Relaxed structures: P63/mmc Tb(10-11) on Pnma TiSi(001)

2 cells of Tb(10-11) on 2 of TiSi(001), with [1-210] along [010]; the film is strained by +0.7% and −0.2% in the plane and −0.1% along its normal. The learned potential PET-MAD placed the film on the substrate, for up to three pairs of terminations. DFT then relaxed up to 6 Å on each side of the interface, with the rest of the substrate held and the rest of the film rigid, and the same atoms of each slab alone.

The interface (Si20Tb20Ti20), relaxed in r2SCAN+rVV10:
60
Lattice="3.6269 0 0 0 12.9997 0 0 0 38.4" pbc="T T F"
Si 2.719 0.216 7.002
Si 2.719 6.716 7.002
Ti 0.904 1.908 7.1
Ti 0.904 8.408 7.1
Si 2.718 3.554 7.927
Si 2.718 10.054 7.927
Ti 0.905 5.382 8.162
Ti 0.905 11.882 8.162
Ti 2.719 1.163 9.45
Ti 2.719 7.663 9.45
Si 0.906 2.981 9.485
Si 0.906 9.481 9.485
Ti 2.72 4.403 10.61
Si 0.906 6.213 10.561
Ti 2.72 10.903 10.61
Si 0.906 12.713 10.561
Ti 0.907 2.107 11.898
Ti 0.907 8.607 11.898
Si 2.72 0.286 11.98
Si 2.72 6.786 11.98
Si 2.72 3.536 13.03
Si 2.72 10.036 13.03
Ti 0.906 5.349 13.099
Ti 0.908 11.849 13.099
Ti 2.726 1.149 14.388
Ti 2.715 7.649 14.388
Si 0.911 2.966 14.482
Si 0.903 9.466 14.482
Si 0.903 6.219 15.495
Si 0.912 12.719 15.494
Ti 2.726 4.373 15.64
Ti 2.716 10.872 15.64
Ti 0.948 2.125 16.89
Ti 0.868 8.626 16.89
Si 2.742 0.298 16.98
Si 2.7 6.798 16.981
Ti 0.902 5.24 17.899
Ti 0.913 11.739 17.898
Si 2.779 3.391 18.213
Si 2.664 9.892 18.214
Tb 2.912 0.768 19.81
Tb 2.531 7.268 19.812
Tb 1.234 3.815 20.532
Tb 0.591 10.316 20.532
Tb 0.038 5.961 22.838
Tb 1.801 12.457 22.84
Tb 3.51 2.377 23.188
Tb 1.957 8.88 23.186
Tb 1.827 4.336 25.448
Tb 0.014 10.836 25.448
Tb 1.827 0.828 25.906
Tb 0.014 7.328 25.906
Tb 0.017 2.791 28.234
Tb 1.83 9.291 28.234
Tb 1.829 5.792 28.718
Tb 0.016 12.292 28.718
Tb 1.831 1.287 30.881
Tb 0.018 7.787 30.881
Tb 0.015 4.283 31.318
Tb 1.828 10.783 31.318

The strained slab of P63/mmc Tb(10-11) alone (Tb20), relaxed in r2SCAN+rVV10:
20
Lattice="3.6269 0 0 0 12.9997 0 0 0 25.6" pbc="T T F"
Tb 0.017 0.985 7.265
Tb 1.836 7.485 7.265
Tb 1.834 3.923 7.631
Tb 0.023 10.423 7.631
Tb 0.022 5.89 9.819
Tb 1.834 12.39 9.819
Tb 0.022 2.421 10.29
Tb 1.836 8.921 10.29
Tb 1.835 4.359 12.568
Tb 0.022 10.859 12.568
Tb 1.835 0.851 13.026
Tb 0.022 7.351 13.026
Tb 0.025 2.813 15.354
Tb 1.838 9.313 15.354
Tb 1.837 5.814 15.838
Tb 0.024 12.314 15.838
Tb 1.839 1.31 18.001
Tb 0.026 7.809 18.001
Tb 0.023 4.305 18.439
Tb 1.836 10.805 18.439
